Relaxed surfaces of Cs3AlIn2Te6 (I4/mcm)

Miller indices refer to the conventional cell with roughly a = 9.0 Å, c = 22.3 Å. A slab's termination, or an adsorbate's site, needn't be the most stable one. Unless it was free, the lattice is the bulk crystal's, which may come from another functional.

A (110) slab (4 Al, 12 Cs, 8 In and 24 Te atoms), relaxed in r2SCAN+rVV10:
48
Lattice="12.7969 0 0 -6.3225 11.126 0 0 0 29.2527" pbc="T T F"
Cs -1.543 8.344 8.384
Cs 11.084 0.961 8.459
Cs 4.95 4.602 8.459
Te 4.856 8.344 9.304
Te 4.976 0.883 9.366
Te -1.739 4.68 9.366
Al 6.407 0.004 11.435
Te 8.903 0.898 11.424
Te 0.566 0.953 11.374
In 3.246 1.832 11.405
In -0.008 3.731 11.405
Te 2.671 4.61 11.374
Te 7.131 4.665 11.424
Al 9.627 5.559 11.435
In 6.482 7.416 11.437
Te -3.615 8.187 11.426
Te 0.53 8.502 11.426
In 3.229 9.273 11.437
Te 4.906 0.866 13.461
Te -1.669 4.697 13.461
Te 4.856 8.344 13.555
Cs 11.182 0.94 14.619
Cs 8.017 2.781 14.628
Cs 4.852 4.623 14.619
Cs 1.622 6.503 14.634
Cs -1.543 8.344 14.625
Cs -4.708 10.186 14.634
Te 1.619 2.781 15.698
Te 8.144 6.429 15.791
Te 1.568 10.26 15.791
In 3.245 1.853 17.816
Te 5.944 2.624 17.826
Te 10.09 2.939 17.826
In -0.008 3.71 17.816
Al -3.153 5.567 17.818
Te -0.656 6.461 17.829
In 6.483 7.395 17.847
In 3.229 9.294 17.847
Te -2.429 10.228 17.829
Al 0.068 11.122 17.818
Te 3.803 6.516 17.879
Te 5.908 10.173 17.879
Te 1.619 2.781 19.949
Te 8.213 6.446 19.887
Te 1.499 10.243 19.887
Cs 1.524 6.524 20.794
Cs -4.609 10.165 20.794
Cs 8.017 2.781 20.868

A (100) slab (6 Al, 18 Cs, 12 In and 36 Te atoms), relaxed in r2SCAN+rVV10:
72
Lattice="9.1023 0 0 0 22.121 0 0 0 28.4828" pbc="T T F"
Te 3.052 0 8.214
Te 6.05 11.061 8.214
Te 5.955 3.823 8.259
Te 3.147 7.237 8.259
Te 3.147 14.884 8.259
Te 5.955 18.298 8.259
Cs 0 5.53 9.621
Cs 0 16.591 9.621
In 4.53 1.881 9.687
Al 4.551 5.53 9.712
In 4.572 9.18 9.687
In 4.572 12.941 9.687
Al 4.551 16.591 9.712
In 4.53 20.24 9.687
Cs 9.078 1.867 9.754
Cs 0.024 9.193 9.754
Cs 0.024 12.928 9.754
Cs 9.078 20.254 9.754
Te 3.063 3.818 11.15
Te 6.039 7.243 11.15
Te 6.039 14.878 11.15
Te 3.063 18.303 11.15
Te 6.057 0 11.193
Te 3.046 11.061 11.193
Te 1.498 0 12.748
Te 7.605 11.061 12.748
Te 7.667 3.825 12.78
Te 1.436 7.236 12.78
Te 1.436 14.885 12.78
Te 7.667 18.296 12.78
In 0 1.885 14.241
Cs 4.551 1.875 14.241
Al 0 5.53 14.241
Cs 4.551 5.53 14.241
In 0 9.176 14.241
Cs 4.551 9.185 14.241
In 0 12.945 14.241
Cs 4.551 12.936 14.241
Al 0 16.591 14.241
Cs 4.551 16.591 14.241
In 0 20.236 14.241
Cs 4.551 20.246 14.241
Te 7.605 0 15.735
Te 1.436 3.825 15.703
Te 7.667 7.236 15.703
Te 1.498 11.061 15.735
Te 7.667 14.885 15.703
Te 1.436 18.296 15.703
Te 3.046 0 17.289
Te 6.039 3.818 17.333
Te 3.063 7.243 17.333
Te 6.057 11.061 17.289
Te 3.063 14.878 17.333
Te 6.039 18.303 17.333
Cs 0.024 1.867 18.729
Cs 9.078 9.193 18.729
Cs 9.078 12.928 18.729
Cs 0.024 20.254 18.729
In 4.572 1.881 18.796
Al 4.551 5.53 18.771
In 4.53 9.18 18.796
In 4.53 12.941 18.796
Al 4.551 16.591 18.771
In 4.572 20.24 18.796
Cs 0 5.53 18.862
Cs 0 16.591 18.862
Te 3.147 3.823 20.224
Te 5.955 7.237 20.224
Te 5.955 14.884 20.224
Te 3.147 18.298 20.224
Te 6.05 0 20.269
Te 3.052 11.061 20.269

A (101) slab (4 Al, 12 Cs, 8 In and 24 Te atoms), relaxed in r2SCAN+rVV10:
48
Lattice="9.1023 0 0 -4.5512 11.9603 0 0 0 32.9847" pbc="T T F"
Te 5.985 4.169 8.2
Cs 0.056 1.134 8.586
Te 3.13 7.306 9.433
Te 1.425 11.338 9.391
In 5.196 1.892 9.513
Cs 0.033 5.036 10.087
Al 4.527 5.211 10.181
Te 3.09 3.039 10.904
Te -3.01 10.74 10.988
Cs 0.042 8.498 11.555
In 4.498 8.493 11.57
Te 6.022 6.175 12.16
Te 7.686 2.326 12.334
Cs 0.013 11.934 13.042
In 4.541 11.925 13.008
Te 1.439 5.526 13.674
Te 3.026 9.639 13.71
Al -0.006 3.394 14.357
Cs 4.564 3.381 14.387
Te 1.418 1.261 15.067
Te -1.502 9.075 15.11
In 0.003 6.771 15.762
Cs 4.553 6.763 15.769
Te -1.445 4.421 16.351
Te 5.997 0.612 16.634
In -0.003 10.223 17.222
Cs 4.549 10.23 17.216
Te 3.133 3.772 17.918
Te 1.502 7.919 17.874
Al 4.557 1.639 18.628
Cs -0.013 1.652 18.598
Te 6.076 7.354 19.275
Te -1.439 11.467 19.311
Cs -0.013 5.059 19.943
In 4.561 5.068 19.976
Te 5.968 2.707 20.651
Te 3.08 10.818 20.825
Cs -0.042 8.495 21.43
In 4.605 8.501 21.415
Te 3.01 6.253 21.996
Te 1.462 1.994 22.08
Al 4.576 11.782 22.804
Cs -0.033 11.957 22.898
In -0.645 3.141 23.472
Te -1.425 5.655 23.594
Te -3.13 9.687 23.552
Cs 4.495 3.899 24.399
Te 7.669 0.864 24.785

A (213) slab (6 Al, 18 Cs, 12 In and 36 Te atoms), relaxed in r2SCAN+rVV10:
72
Lattice="12.7969 0 0 3.2372 20.0944 0 0 0 25.3202" pbc="T T F"
Cs 4.363 11.681 7.953
Cs 7.521 5.011 8.071
Cs 14.068 18.412 8.121
Te 11.294 12.609 8.532
Te 7.975 19.38 8.514
Te 1.803 5.995 8.607
Te 0.665 1.268 8.76
Al 3.137 1.256 8.947
Te 10.06 7.9 8.918
Te 6.825 14.6 8.893
In 12.708 7.941 9.015
In 9.474 14.629 8.979
Te 8.965 1.355 9.207
Te 5.625 8.061 9.181
Te 2.688 14.721 9.304
Te 4.632 3.238 9.699
Te 11.158 16.7 9.748
Te 1.651 9.929 9.839
Cs 11.143 4.316 9.909
Cs 7.878 11.001 9.915
Cs 4.749 17.762 9.866
In 6.33 0.998 10.072
Al 3.161 7.735 10.067
In 12.815 14.407 10.075
Cs 1.505 3.822 11.711
In 6.315 7.264 11.822
Cs 11.14 10.539 11.764
Al 3.161 13.954 11.816
Cs 7.889 17.255 11.759
In 9.57 0.551 11.876
Te 7.918 4.933 12.003
Te 4.611 11.719 11.952
Te 14.467 18.377 12.103
Te 2.426 0.246 12.606
Te 3.619 7.01 12.592
Te 8.997 13.661 12.578
Te 6.885 0.273 12.742
Te 12.264 6.924 12.728
Te 13.456 13.688 12.714
Te 4.653 15.651 13.218
Te 7.964 9.001 13.317
Te 11.271 2.216 13.368
In 6.312 13.383 13.444
In 9.568 6.67 13.498
Al 15.958 20.074 13.504
Cs 4.743 3.396 13.556
Cs 14.378 10.112 13.609
Cs 11.23 16.773 13.561
In 9.552 12.936 15.249
In 6.304 19.621 15.246
Al 12.722 6.199 15.253
Cs 8.004 2.934 15.406
Cs 4.739 9.619 15.411
Te 1.434 4.005 15.481
Cs 14.37 16.267 15.454
Te 11.25 10.696 15.621
Te 7.962 17.329 15.572
Te 3.634 19.307 16.016
Te 10.257 5.873 16.139
Te 6.918 12.579 16.113
In 3.174 5.993 16.305
In 9.645 19.4 16.341
Te 5.822 6.034 16.402
Al 12.745 12.678 16.373
Te 12.294 19.428 16.428
Te 2.42 12.666 16.56
Te 1.282 7.939 16.713
Te 4.588 1.326 16.788
Te 11.144 14.648 16.806
Cs 8.361 8.923 17.249
Cs 5.051 15.616 17.2
Cs 11.519 2.253 17.367
